Relaxed structures: amorphous SiO2/HfO2 with an oxide layer of 75% Cs and 25% B

Each slab has the added oxide between SiO2 below and HfO2 above. Learned potentials melted, quenched and relaxed it. DFT then relaxed only its middle, for up to 12 steps.

A slab (B2Cs6Hf24O102Si24), relaxed in r2SCAN:
158
Lattice="10.5 0 0 0 10.5 0 0 0 30" pbc="T T F"
O 2.17 0.05 5.24
O 9.89 1.242 5.2
O 4.675 0.869 5.266
O 7.197 1.579 5.443
O 4.207 8.718 5.602
O 5.341 3.475 5.721
Si 0.76 0.581 5.893
Si 3.661 10.243 5.87
Si 5.706 1.906 5.986
O 4.379 6.017 5.98
O 2.787 3.875 6.082
Si 8.631 1.666 6.193
Si 4.265 4.461 6.435
Si 4.683 7.5 6.592
O 0.191 9.733 6.6
O 1.183 1.843 6.818
O 8.65 3.185 6.782
O 0.354 4.46 6.751
O 6.298 7.531 6.854
Si 1.56 3.396 7.03
O 8.454 5.859 7.157
O 8.646 0.603 7.435
Si 9.352 4.511 7.386
O 3.704 10.429 7.496
O 5.608 1.663 7.603
Si 7.62 7.162 7.741
O 8.622 8.437 7.738
Si 9.533 9.768 7.742
O 3.813 7.754 7.948
O 4.452 4.374 8.059
Si 4.726 0.668 8.526
O 2.054 3.38 8.575
O 6.625 6.218 8.897
O 1.51 6.289 8.904
O 9.582 4.357 8.982
Si 2.976 7.085 9.227
O 3.693 1.568 9.336
Si 5.326 5.228 9.269
O 9.968 9.889 9.292
O 5.666 10.331 9.508
O 1.032 1.332 9.744
Si 2.32 2.285 9.737
Si 0.318 5.41 9.677
O 4.079 6.081 9.908
O 7.507 1.618 10.213
O 2.639 8.26 10.262
Si 0.099 0.265 10.502
O 5.793 4.18 10.482
O 9.799 6.218 10.702
Si 6.449 0.471 10.795
O 1.019 4.612 10.924
O 2.707 2.544 11.318
O 5.235 1.677 11.427
Si 8.509 2.277 11.366
O 9.305 3.646 11.42
O 9.587 1.058 11.509
O 0.861 9.748 11.476
O 3.363 10.387 11.584
Si 2.352 9.076 11.662
Si 5.919 3.217 11.79
Si 10.126 4.994 11.856
O 6.86 9.996 11.907
Si 3.637 1.392 12.008
O 7.328 2.74 12.401
O 2.486 8.303 13.005
O 5.076 3.683 13.066
Cs 2.818 5.477 13.172
Cs 9.02 8.643 13.185
O 10.185 5.458 13.333
O 3.639 1.617 13.592
Si 4.709 2.648 14.363
Cs 5.093 9.122 14.526
O 5.941 1.715 14.721
O 3.972 3.521 15.438
Cs 1.364 7.782 15.708
O 7.476 0.287 15.791
O 3.868 6.409 15.804
B 6.842 1.567 15.866
O 7.695 2.769 16.104
Cs 8.462 5.802 16.091
O 9.253 8.957 16.318
Cs 0.106 1.523 16.643
Hf 4.019 4.936 16.902
Si 7.938 9.641 16.884
O 6.034 1.786 17.13
O 6.739 8.522 17.13
B 6.853 3.087 17.215
O 6.092 4.339 17.203
O 2.162 4.388 17.467
O 7.924 10.435 18.379
O 7.467 3.04 18.62
O 4.846 6.254 18.75
O 10.248 3.313 18.803
O 10.155 6.494 18.868
O 2.205 6.651 18.914
O 0.045 9.815 18.905
Hf 1.009 4.846 19.018
O 7.388 6.333 18.955
Hf 6.253 8.051 19.036
O 5.16 9.962 18.99
Hf 6.266 1.238 19.126
O 4.909 2.972 19.117
Hf 6.257 4.66 19.341
Hf 0.863 8.138 19.408
O 2.66 1.133 20.051
O 7.797 8.416 20.264
Hf 9.076 10.166 20.277
Hf 9.077 2.963 20.371
O 2.499 4.53 20.363
Hf 8.819 6.412 20.445
Hf 3.616 6.472 20.398
O 7.754 1.28 20.481
Hf 3.568 2.817 20.529
O 2.501 8.503 20.507
Hf 3.777 10.061 20.491
O 7.772 4.598 20.699
O 5.012 8.063 20.802
O 10.215 1.28 20.933
O 10.287 4.825 20.911
O 4.981 4.851 20.949
O 5.072 1.214 20.957
O 10.202 8.151 20.964
O 3.851 2.984 22.567
O 9.102 2.978 22.562
O 3.844 6.494 22.57
O 9.096 6.488 22.563
O 3.842 9.991 22.567
O 9.092 9.989 22.561
O 1.129 2.986 22.755
O 6.379 2.986 22.755
O 1.122 6.488 22.762
O 6.371 6.489 22.764
O 1.12 9.989 22.762
O 6.37 9.987 22.763
Hf 0.008 1.238 23.047
Hf 5.258 1.238 23.05
Hf 0.013 4.734 23.046
Hf 0.007 8.239 23.048
Hf 5.262 4.735 23.051
Hf 5.255 8.239 23.056
Hf 2.595 2.986 24.149
Hf 7.846 2.983 24.146
Hf 7.846 6.486 24.148
Hf 7.843 9.986 24.148
Hf 2.593 6.488 24.152
Hf 2.591 9.989 24.152
O 3.886 1.238 24.524
O 9.136 1.233 24.521
O 3.89 4.737 24.52
O 9.141 4.732 24.514
O 3.885 8.243 24.528
O 9.137 8.238 24.518
O 1.444 1.241 24.576
O 6.696 1.239 24.576
O 1.449 4.735 24.575
O 6.702 4.734 24.576
O 1.444 8.238 24.575
O 6.697 8.237 24.578

A slab (B2Cs6Hf24O102Si24), relaxed in r2SCAN:
158
Lattice="10.5 0 0 0 10.5 0 0 0 30" pbc="T T F"
O 2.688 8.373 5.206
O 5.634 8.903 5.245
O 8.114 7.74 5.303
O 8.917 5.226 5.538
O 0.233 7.231 5.527
O 9.83 2.774 5.75
O 2.514 5.866 5.875
Si 4.132 8.754 5.907
O 1.936 1.716 6.026
O 7.098 3.295 5.954
Si 9.237 6.753 5.966
Si 7.04 8.724 6.05
Si 1.753 7.309 6.053
O 4.581 2.198 6.215
O 4.945 4.82 6.196
Si 8.638 3.799 6.251
O 7.721 10.191 6.269
O 3.812 10.216 6.515
O 10.269 0.332 6.622
Si 0.407 1.832 6.577
Si 5.612 3.394 6.619
Si 3.354 1.25 6.727
Si 3.883 5.871 6.771
O 4.424 7.41 6.796
Si 8.854 0.055 7.381
O 9.16 6.843 7.589
O 6.888 8.104 7.571
O 1.863 7.658 7.673
O 8.757 3.938 7.878
O 0.353 2.418 8.116
O 8.46 1.379 8.231
O 5.71 3.415 8.224
O 3.043 1.366 8.295
O 3.432 5.638 8.326
Si 8.254 7.881 8.443
O 9.001 9.326 8.426
O 5.666 0.871 8.726
Si 9.342 2.672 8.709
Si 2.546 6.866 8.951
Si 4.152 0.872 9.399
Si 5.911 2.348 9.435
O 1.17 6.432 9.774
O 7.796 7.401 9.903
O 3.914 9.938 9.998
O 3.482 7.489 10.065
O 4.492 2.212 10.287
O 9.564 2.894 10.274
O 7.142 2.531 10.381
Cs 1.987 3.643 10.354
B 0.751 6.537 11.012
Si 4.075 8.685 10.989
Si 8.421 2.499 11.417
Si 7.21 7.769 11.399
O 5.606 8.301 11.382
O 2.124 1.014 11.524
O 8.788 1.033 11.944
O 8.139 8.956 11.949
O 0.269 9.657 12.097
O 7.244 6.375 12.232
O 0.386 6.519 12.17
O 2.964 8.977 12.16
O 8.231 3.807 12.34
Si 1.789 10.139 12.377
O 5.612 4.28 12.484
Si 9.209 10.063 12.636
Si 7.088 4.864 12.867
Si 2.057 1.931 12.985
O 3.408 2.826 13.117
O 0.826 2.859 13.148
O 5.819 1.659 13.178
Si 5.025 2.977 13.384
O 2.035 0.438 13.81
O 9.106 10.023 14.184
O 7.25 4.938 14.479
Cs 1.993 5.346 14.686
Cs 6.21 9.885 14.663
O 5.032 3.665 14.919
Si 6.485 4.009 15.634
O 7.237 2.563 15.744
Cs 10.031 2.085 15.855
Cs 3.214 1.816 16.463
Cs 9.301 8.366 16.636
B 6.878 1.683 16.769
O 6.491 4.717 17.041
O 7.66 0.612 17.053
O 1.428 4.233 17.093
O 5.766 1.831 17.545
O 0.046 2.243 18.869
Hf 1.495 4.53 18.943
O 0.292 6.377 18.892
O 5.574 9.515 18.938
O 2.785 6.236 19.024
O 8.076 6.29 19.002
O 0.287 9.639 19.004
Hf 6.859 0.704 19.06
O 2.641 2.594 19.116
O 7.761 2.728 19.073
Hf 6.853 4.62 19.077
O 5.557 6.309 19.061
O 8.072 9.459 19.072
O 2.761 9.682 19.057
Hf 1.357 0.871 19.542
Hf 1.498 7.935 19.492
Hf 6.698 7.905 19.565
O 5.25 4.17 20.226
O 5.221 1.086 20.317
Hf 9.293 2.636 20.446
O 10.488 4.347 20.422
Hf 4.126 6.124 20.516
Hf 9.45 6.131 20.512
Hf 4.181 9.716 20.488
Hf 3.967 2.678 20.607
Hf 9.395 9.628 20.595
O 7.993 0.839 20.888
O 8.008 4.504 20.945
O 0.073 7.907 20.903
O 5.261 7.956 20.945
O 0.027 0.871 20.991
O 2.816 4.464 21.009
O 2.792 7.9 21.019
O 2.775 0.871 21.068
O 8.045 7.884 21.08
O 3.928 2.665 22.677
O 9.179 2.657 22.679
O 3.934 6.157 22.677
O 9.183 6.16 22.676
O 3.933 9.655 22.679
O 9.182 9.657 22.678
O 1.403 2.658 22.874
O 6.653 2.659 22.873
O 1.409 6.16 22.868
O 6.658 6.16 22.876
O 1.406 9.659 22.874
O 6.656 9.658 22.87
Hf 2.519 0.909 23.163
Hf 7.77 0.909 23.163
Hf 2.522 4.41 23.16
Hf 7.77 4.409 23.162
Hf 2.525 7.91 23.162
Hf 7.774 7.909 23.163
Hf 5.182 2.659 24.26
Hf 10.433 2.657 24.262
Hf 5.187 6.158 24.262
Hf 10.44 6.158 24.258
Hf 5.19 9.657 24.261
Hf 10.437 9.656 24.262
O 3.893 0.914 24.631
O 9.142 0.909 24.635
O 3.89 4.412 24.637
O 9.143 4.412 24.633
O 3.898 7.908 24.636
O 9.149 7.91 24.636
O 1.083 0.907 24.689
O 6.333 0.907 24.685
O 1.083 4.409 24.684
O 6.332 4.407 24.687
O 1.089 7.907 24.685
O 6.339 7.91 24.688

A slab (B2Cs6Hf24O102Si24), relaxed in r2SCAN:
158
Lattice="10.5 0 0 0 10.5 0 0 0 30" pbc="T T F"
O 8.064 9.692 5.144
O 6.904 7.275 5.385
O 8.141 2.042 5.585
O 1.143 9.414 5.648
O 1.685 6.778 5.654
O 9.667 7.594 5.659
O 4.306 6.373 5.781
Si 8.178 8.204 5.849
O 1.596 1.596 5.962
O 2.412 4.269 6.022
Si 8.206 0.493 6.138
Si 0.683 7.931 6.182
O 10.346 3.455 6.337
Si 2.838 5.842 6.308
Si 5.647 7.048 6.437
Si 0.858 0.258 6.53
Si 1.409 3.101 6.595
O 9.749 0.4 6.652
Si 8.802 3.103 6.661
O 8.108 4.556 6.836
O 6.993 0.261 7.233
O 5.395 8.51 7.166
O 7.948 8.412 7.469
O 6.148 6.028 7.585
O 0.767 7.976 7.813
O 2.857 6.079 7.902
Si 6.639 9.309 7.902
O 8.52 2.298 8.058
O 1.36 10.481 8.053
O 1.627 2.932 8.182
Si 7.375 5.182 8.153
Si 0.899 9.18 8.903
O 6.852 3.969 9.087
O 8.236 6.112 9.178
Si 3.326 5.735 9.427
Si 7.767 2.663 9.461
O 6.446 9.366 9.463
O 9.886 9.472 9.521
O 3.3 4.148 9.646
Si 2.178 3.016 9.683
O 6.742 1.512 9.907
O 4.822 6.076 9.967
O 1.869 9.092 10.176
O 2.945 1.718 10.297
O 0.872 3.536 10.464
O 2.316 6.454 10.482
Si 6.509 0.06 10.552
O 8.845 2.867 10.671
Si 8.28 6.304 10.8
Si 9.232 9.307 10.999
O 5 0.021 11.14
O 8.832 7.765 11.221
Si 10.037 3.787 11.329
O 9.409 5.281 11.341
O 7.902 10.2 11.365
Si 3.733 0.993 11.54
Si 5.244 5.777 11.533
O 6.838 6.128 11.544
Si 1.578 9.427 11.742
O 10.48 9.717 12.002
Si 2.557 6.699 12.084
O 2.526 0.127 12.236
O 4.966 4.328 12.162
O 4.168 6.719 12.37
O 4.416 1.902 12.635
O 1.99 8.135 12.591
O 0.059 3.502 12.833
O 1.602 5.694 12.87
Si 4.357 3.359 13.386
O 2.704 3.52 13.53
Si 1.281 4.308 13.689
O 5.134 3.373 14.734
Cs 0.201 1.176 14.771
Cs 9.952 7.436 14.801
O 0.745 4.537 15.136
O 7.241 6.756 15.791
Cs 6.678 0.651 16.113
O 9.134 9.927 16.389
B 6.612 7.522 16.542
Cs 8.614 4.278 16.653
Cs 2.983 9.742 16.652
Cs 3.213 4.346 16.754
O 5.923 8.355 17.222
O 1.094 1.345 17.284
O 0.383 8.552 17.336
B 9.888 9.54 17.411
O 9.784 10.011 18.774
Hf 0.758 1.445 19.133
O 4.717 3.071 19.143
O 9.954 3.239 19.058
O 9.927 6.45 19.124
O 4.704 6.493 19.111
O 4.639 10.208 19.08
O 7.184 3.07 19.172
O 1.962 3.236 19.211
O 1.934 6.527 19.16
O 7.17 6.521 19.171
O 7.106 10.149 19.206
O 1.842 10.01 19.269
Hf 0.661 8.232 19.386
Hf 5.891 8.329 19.436
Hf 5.876 4.827 19.637
Hf 5.855 1.346 19.667
Hf 0.623 4.844 19.659
Hf 8.611 3.042 20.65
Hf 8.564 10.094 20.605
O 9.681 1.278 20.66
Hf 3.293 3.068 20.715
Hf 3.311 6.597 20.671
Hf 8.552 6.581 20.663
Hf 3.251 10.096 20.68
O 4.446 8.351 20.831
O 9.688 8.367 20.793
O 4.453 4.825 21.017
O 4.471 1.338 21.06
O 1.967 1.375 21.063
O 9.691 4.812 21.06
O 1.944 8.27 21.126
O 7.165 8.31 21.082
O 7.2 1.349 21.175
O 7.183 4.827 21.152
O 1.947 4.86 21.193
O 3.089 3.084 22.809
O 8.345 3.081 22.818
O 3.094 6.58 22.809
O 8.345 6.574 22.814
O 3.089 10.078 22.809
O 8.339 10.084 22.816
O 0.565 3.085 23.014
O 5.815 3.08 23.003
O 0.566 6.584 23.006
O 5.817 6.58 23.011
O 0.559 10.081 23.001
O 5.813 10.083 23.011
Hf 1.675 1.331 23.289
Hf 6.93 1.333 23.301
Hf 1.68 4.835 23.295
Hf 6.932 4.83 23.297
Hf 1.679 8.334 23.291
Hf 6.928 8.332 23.297
Hf 4.342 3.08 24.393
Hf 9.593 3.082 24.404
Hf 4.341 6.58 24.397
Hf 9.595 6.581 24.399
Hf 4.339 10.08 24.396
Hf 9.593 10.08 24.398
O 0.237 1.326 24.817
O 3.042 1.331 24.762
O 5.484 1.335 24.822
O 8.296 1.335 24.777
O 0.239 4.836 24.822
O 3.044 4.836 24.772
O 5.486 4.826 24.817
O 8.296 4.83 24.776
O 0.24 8.333 24.819
O 3.046 8.333 24.766
O 5.487 8.33 24.822
O 8.298 8.33 24.768

A slab (B2Cs6Hf24O102Si24), relaxed in r2SCAN:
158
Lattice="10.5 0 0 0 10.5 0 0 0 30" pbc="T T F"
O 5.563 3.87 5.41
O 8.309 4.967 5.424
O 2.836 3.386 5.644
O 0.028 6.51 5.683
O 0.514 9.245 5.799
O 0.252 3.848 5.907
O 1.137 1.319 6.101
Si 7.028 4.199 6.111
Si 9.777 5.136 6.146
O 6.629 0.207 6.304
O 9.182 0.542 6.323
O 7.637 2.713 6.32
Si 4.324 3.213 6.286
O 4.456 1.588 6.415
Si 1.472 2.885 6.38
Si 0.607 7.782 6.513
O 4.326 9.26 6.463
Si 0.201 0.11 6.634
Si 7.81 1.194 6.819
O 2.194 7.564 6.832
Si 5.103 0.162 6.856
O 6.644 5.121 7.407
Si 3.623 8.075 7.402
O 4.559 6.758 7.616
O 4.365 4.037 7.708
O 9.522 5.233 7.733
O 10.154 7.907 7.837
O 1.792 2.909 7.972
Si 5.218 5.362 8.175
O 0.399 10.289 8.256
O 7.838 1.337 8.421
O 5.194 0.178 8.464
O 3.38 8.829 8.828
O 10.115 2.108 9.121
Si 10.381 8.952 9.069
Si 0.923 3.028 9.325
Si 9.425 5.152 9.325
Si 8.562 2.326 9.454
O 8.311 3.917 9.552
Si 4.538 9.685 9.557
O 0.421 4.517 9.672
O 5.415 5.359 9.759
O 5.646 8.618 10.129
O 9.154 9.397 10.078
O 9.099 6.405 10.186
O 1.032 8.502 10.193
O 1.652 2.455 10.653
O 3.934 10.47 10.836
O 8.106 1.771 10.895
Si 5.1 5.225 11.318
O 3.52 5.026 11.522
Si 6.026 8.148 11.624
Si 8.899 9.127 11.66
Si 1.13 8.271 11.796
O 7.597 8.221 11.92
O 5.963 4.027 12.011
O 5.577 6.633 12.012
Si 1.199 2.821 12.171
Si 4.543 0.093 12.327
O 5.52 1.368 12.331
O 1.004 4.453 12.323
O 1.85 6.907 12.289
Si 8.711 1.593 12.354
O 10.096 8.271 12.357
O 10.191 2.232 12.534
Si 2.328 5.373 12.572
O 1.871 9.439 12.641
O 8.743 10.484 12.578
Cs 8.716 5.496 12.661
O 5.35 9.203 12.653
Si 6.021 2.739 13.024
O 2.399 2.446 13.125
O 7.64 2.397 13.351
O 3.587 0.18 13.62
B 2.38 10.024 13.79
O 2.829 5.111 14.08
O 5.181 3.058 14.349
Hf 3.103 3.16 14.921
O 1.852 9.964 15.027
Cs 0.983 7.136 15.437
O 1.286 2.397 15.544
Cs 6.154 0.402 15.698
Cs 5.527 6.029 15.827
Cs 9.342 3.496 16.228
O 3.613 1.546 16.356
Hf 1.801 0.852 16.617
O 3.429 4.189 16.618
O 7.691 8.688 16.916
O 10.097 9.327 16.856
B 8.826 9.301 17.328
Hf 3.765 2.877 18.096
O 1.847 2.166 18.25
O 1.984 7.689 18.192
O 5.529 1.948 18.289
O 7.982 4.847 18.345
O 8.341 2.009 18.443
O 5.253 7.349 18.393
O 1.904 10.178 18.417
O 5.173 9.839 18.6
O 8.734 9.765 18.671
Hf 0.334 8.71 18.779
Hf 6.828 8.667 18.875
O 4.931 4.413 19.002
O 9.834 7.067 19.049
Hf 6.903 3.29 19.056
Hf 3.582 8.466 19.083
Cs 1.761 5.097 19.233
Hf 5.227 0.758 20.139
Hf 1.737 0.936 20.091
Hf 8.722 0.908 20.086
O 3.574 2.007 20.107
Hf 8.756 5.706 20.056
Hf 5.413 6.052 20.086
O 7.122 7.171 20.14
O 10.475 1.747 20.254
O 3.707 7.031 20.392
O 0.212 9.692 20.495
O 6.927 9.889 20.508
O 6.918 1.931 20.568
O 10.156 4.542 20.637
O 3.475 9.898 20.567
O 6.957 4.617 20.657
O 1.706 0.513 22.229
O 5.211 0.511 22.228
O 8.709 0.515 22.229
O 1.715 5.764 22.242
O 5.214 5.763 22.242
O 8.716 5.768 22.248
O 1.71 3.237 22.433
O 5.213 3.236 22.431
O 8.712 3.24 22.437
O 1.714 8.484 22.426
O 5.213 8.482 22.427
O 8.713 8.487 22.434
Hf 3.462 4.352 22.722
Hf 6.962 4.354 22.727
Hf 10.463 4.355 22.73
Hf 3.463 9.6 22.709
Hf 6.962 9.6 22.712
Hf 10.464 9.602 22.71
Hf 1.709 1.762 23.817
Hf 5.21 1.762 23.816
Hf 8.709 1.762 23.818
Hf 1.716 7.017 23.824
Hf 5.213 7.016 23.825
Hf 8.715 7.019 23.831
O 3.461 0.469 24.18
O 6.959 0.467 24.185
O 10.458 0.467 24.186
O 3.46 2.91 24.246
O 6.959 2.909 24.25
O 3.466 5.721 24.197
O 6.963 5.721 24.203
O 10.47 5.721 24.205
O 3.464 8.165 24.245
O 6.961 8.164 24.246
O 10.467 8.165 24.244
O 10.46 2.909 24.251

A slab (B2Cs6Hf24O102Si24), relaxed in r2SCAN:
158
Lattice="10.5 0 0 0 10.5 0 0 0 30" pbc="T T F"
O 8.124 0.929 5.224
O 9.106 3.44 5.425
O 7.974 6.078 5.368
O 7.489 8.835 5.441
O 5.513 0.102 5.537
O 0.269 1.223 5.496
Si 9.298 1.867 5.862
Si 7.098 10.354 5.886
O 2.879 0.58 6.036
O 4.642 2.486 6.129
Si 8.251 4.642 6.146
Si 7.268 7.373 6.122
O 5.643 7.14 6.161
O 6.774 4.021 6.346
O 1.047 9.253 6.301
Si 1.318 0.357 6.417
Si 4.408 0.924 6.42
O 4.247 4.987 6.383
O 2.831 7.26 6.48
Si 5.257 3.793 6.815
Si 4.265 6.544 6.803
Si 1.547 7.996 7.207
O 7.22 0.104 7.498
O 9.171 1.807 7.482
O 9.016 5.047 7.536
O 0.276 7.023 7.489
O 8.074 7.434 7.555
O 4.71 0.629 8.011
O 1.049 0.831 7.953
Si 9.333 6.546 8.11
O 5.75 8.758 8.314
O 5.366 3.629 8.428
O 4.401 6.579 8.425
Si 10.263 1.562 8.635
O 2.059 8.61 8.614
Si 6.03 10.327 8.551
O 0.192 3.085 9
O 2.837 3.448 8.988
Si 5.099 7.676 9.365
Si 4.309 3.544 9.64
O 9.625 6.551 9.732
Si 1.463 3.55 9.851
O 9.757 0.798 9.958
O 6.438 0.156 10.064
Si 2.37 8.687 10.161
O 1.185 5.056 10.324
O 6.272 7.107 10.324
O 3.922 8.239 10.35
O 4.571 2.229 10.555
O 4.492 4.808 10.62
O 2.308 10.218 10.671
Cs 7.758 4.295 10.813
Si 0.373 6.359 10.849
O 1.327 7.69 10.902
O 1.662 2.427 11.013
Si 1.901 0.95 11.638
Si 9.511 0.992 11.608
Si 6.674 10.39 11.665
Si 6.298 7.382 11.949
O 8.273 10.425 11.947
O 9.212 2.434 12.099
O 5.951 8.985 12.051
Si 4.608 2.03 12.169
Si 4.234 5.013 12.245
O 0.483 0.494 12.303
O 10.325 6.079 12.331
O 5.871 1.061 12.482
O 3.208 1.241 12.616
O 5.296 6.261 12.595
O 7.747 7.168 12.581
O 2.796 5.31 12.709
O 4.795 3.507 12.84
Cs 3.154 8.36 13.559
B 8.056 7.941 13.769
Si 10.199 6.546 13.933
Cs 1.031 3.433 14.006
O 9.45 7.99 13.963
O 7.16 8.482 14.537
O 1.109 6.65 14.68
O 9.343 5.444 14.76
Cs 6.194 5.286 15.595
Cs 9.228 10.383 15.717
O 3.827 6.734 15.835
Hf 2.102 6.661 16.492
Cs 5.128 9.23 16.726
Hf 9.564 5.325 16.824
O 1.403 8.512 16.812
O 8.541 3.673 16.992
O 1.107 4.851 16.999
O 8.827 7.088 17.429
O 6.488 2.089 18.633
O 3.514 4.879 18.619
O 2.631 7.052 18.589
O 7.135 9.714 18.618
O 10.162 9.962 18.619
O 3.078 10.083 18.648
Hf 1.518 8.879 18.743
O 6.583 4.632 18.776
O 9.885 4.786 18.817
Hf 1.45 3.82 18.945
B 3.714 6.234 18.916
Hf 8.679 8.511 18.94
Hf 8.188 3.34 18.993
O 0.192 2.277 19.216
O 2.96 2.431 19.231
Hf 4.895 3.292 19.302
O 4.88 6.748 19.387
O 0.12 7.618 19.677
Hf 6.666 0.498 20.168
O 8.1 7.061 20.204
Hf 3.37 0.573 20.33
Hf 10.077 0.668 20.299
O 8.348 1.769 20.289
Hf 6.438 5.893 20.343
Hf 9.935 5.938 20.443
O 5.01 1.784 20.587
O 1.179 4.7 20.672
O 1.416 10.145 20.693
O 8.285 4.558 20.78
O 4.947 9.839 20.76
O 8.503 9.787 20.77
O 5.072 4.455 20.861
O 3.136 0.532 22.443
O 6.636 0.532 22.445
O 10.136 0.525 22.446
O 3.136 5.783 22.447
O 6.635 5.785 22.45
O 10.14 5.775 22.45
O 10.138 3.249 22.64
O 3.137 3.257 22.643
O 6.64 3.259 22.638
O 3.137 8.506 22.645
O 6.636 8.506 22.643
O 10.136 8.499 22.631
Hf 1.387 4.371 22.933
Hf 4.888 4.375 22.928
Hf 8.39 4.373 22.931
Hf 1.385 9.619 22.924
Hf 4.886 9.623 22.93
Hf 8.387 9.621 22.925
Hf 3.135 1.784 24.029
Hf 6.637 1.788 24.027
Hf 10.136 1.782 24.031
Hf 3.136 7.034 24.034
Hf 6.636 7.038 24.034
Hf 10.137 7.037 24.029
O 1.385 0.489 24.396
O 4.884 0.494 24.399
O 8.385 0.492 24.398
O 1.389 5.742 24.404
O 4.885 5.744 24.402
O 8.387 5.744 24.403
O 1.385 2.931 24.461
O 4.889 2.935 24.453
O 8.387 2.934 24.458
O 1.381 8.184 24.455
O 4.887 8.186 24.462
O 8.39 8.186 24.454

A slab (B2Cs6Hf24O102Si24), relaxed in r2SCAN:
158
Lattice="10.5 0 0 0 10.5 0 0 0 30" pbc="T T F"
O 7.371 4.934 5.228
O 4.651 5.591 5.2
O 2.756 3.813 5.436
O 6.246 7.569 5.415
O 1.428 1.684 5.475
O 9.384 2.866 5.47
O 9.777 0.232 5.74
Si 6.162 5.963 5.717
O 4.251 1.66 5.902
Si 10.389 1.69 6.044
Si 3.29 5.213 6.019
O 2.093 6.323 6.031
O 6.211 10.37 6.041
Si 2.782 2.344 6.124
O 6.855 2.518 6.08
Si 8.045 3.649 6.056
O 8.3 8.687 6.188
O 0.492 8.458 6.378
Si 6.706 8.83 6.361
Si 5.757 1.38 6.515
Si 9.676 9.382 6.623
Si 1.117 7.121 7.07
O 6.214 5.723 7.323
O 8.59 4.231 7.496
O 3.717 4.89 7.549
O 10.267 6.33 7.555
O 10.495 1.789 7.675
O 2.528 2.356 7.743
O 6.161 8.542 7.858
O 5.701 1.542 8.128
O 9.468 9.701 8.194
Si 9.78 4.975 8.322
O 2.06 7.514 8.341
O 0.676 4.146 8.36
Si 5.046 5.304 8.354
Si 1.121 2.605 8.517
O 5.54 4.06 9.22
O 4.715 6.664 9.168
Si 5.41 8.139 9.213
Si 5.541 2.443 9.477
O 4.391 9.345 9.64
Si 9.815 9.615 9.738
O 9.287 5.241 9.865
Si 1.67 7.714 9.914
O 0.817 9.078 9.914
O 1.447 2.038 9.979
O 4.121 2.135 10.169
O 9.648 0.512 10.514
O 6.772 2.225 10.486
O 1.002 6.36 10.467
O 6.378 7.976 10.489
O 8.903 8.491 10.475
Si 2.756 1.806 10.944
O 2.768 8.029 11.056
Si 3.684 9.361 11.129
Si 10.251 5.6 11.151
O 2.886 0.234 11.395
O 6.756 10.406 11.461
Si 6.328 8.921 11.81
O 0.189 4.261 11.928
Si 6.817 1.473 11.964
Si 9.653 0.669 12.139
Si 8.961 8.236 12.077
O 2.489 2.832 12.166
O 9.588 6.714 12.212
Cs 5.875 5.077 12.273
O 4.779 9.006 12.296
O 8.348 1.504 12.581
O 0.366 1.572 12.662
O 7.462 8.203 12.746
O 9.714 9.574 12.698
Si 1.002 3.103 12.866
O 5.783 2.052 12.962
O 4.001 5.531 14.148
O 1.025 3.536 14.359
Cs 1.484 6.73 14.517
Cs 4.025 2.581 15.095
Cs 8.716 3.926 15.335
B 4.434 5.833 15.365
O 5.711 5.354 15.806
O 3.696 6.59 16.256
Cs 0.951 1.514 16.915
B 5.853 4.718 17.047
O 7.141 4.622 17.524
O 4.768 4.089 17.572
O 1.58 8.502 17.763
O 4.528 9.073 17.825
Cs 7.546 9.353 17.804
Hf 3.389 7.514 17.99
O 9.799 3.438 18.371
O 5.006 6.416 19.026
O 9.95 0.101 19.127
O 2.438 3.234 19.18
O 2.348 5.806 19.166
O 2.566 0.464 19.268
O 5.799 0.954 19.281
Hf 8.062 4.309 19.3
O 9.607 5.696 19.319
Hf 4.175 4.413 19.508
Hf 1.114 9.508 19.459
Hf 0.714 4.249 19.558
Hf 4.48 9.987 19.653
O 6.119 3.932 19.931
O 2.968 8.414 19.985
O 7.809 7.745 20.089
O 8.156 2.649 20.39
Hf 6.031 6.879 20.74
O 0.524 7.989 20.664
O 5.465 8.672 20.707
Hf 9.5 1.181 20.813
O 0.537 2.714 20.827
Hf 2.483 1.778 20.851
Hf 6.148 2.013 20.874
Hf 9.332 6.881 20.877
O 4.177 2.917 20.981
Hf 2.299 6.813 20.95
O 0.851 0.213 21.345
O 0.749 5.464 21.328
O 7.767 5.484 21.271
O 4.117 5.737 21.304
O 4.102 0.439 21.407
O 7.723 0.412 21.387
O 2.468 1.506 22.993
O 5.963 1.504 22.987
O 9.472 1.507 22.985
O 2.469 6.754 22.99
O 5.966 6.755 22.99
O 9.469 6.758 22.987
O 2.467 4.232 23.183
O 5.964 4.234 23.179
O 9.465 4.235 23.18
O 2.469 9.481 23.181
O 5.965 9.483 23.185
O 9.468 9.487 23.181
Hf 0.72 0.103 23.474
Hf 4.216 0.102 23.479
Hf 7.716 0.101 23.472
Hf 0.716 5.352 23.473
Hf 4.215 5.353 23.474
Hf 7.715 5.352 23.473
Hf 2.466 2.768 24.575
Hf 5.964 2.767 24.568
Hf 9.466 2.766 24.568
Hf 2.467 8.017 24.573
Hf 5.966 8.016 24.573
Hf 9.467 8.019 24.57
O 0.717 1.478 24.945
O 4.217 1.479 24.947
O 7.717 1.477 24.938
O 0.717 6.729 24.941
O 4.216 6.727 24.945
O 7.718 6.728 24.942
O 0.714 3.919 24.998
O 4.216 3.92 25.001
O 7.713 3.917 24.994
O 0.717 9.17 24.999
O 4.215 9.169 25.005
O 7.717 9.168 24.998
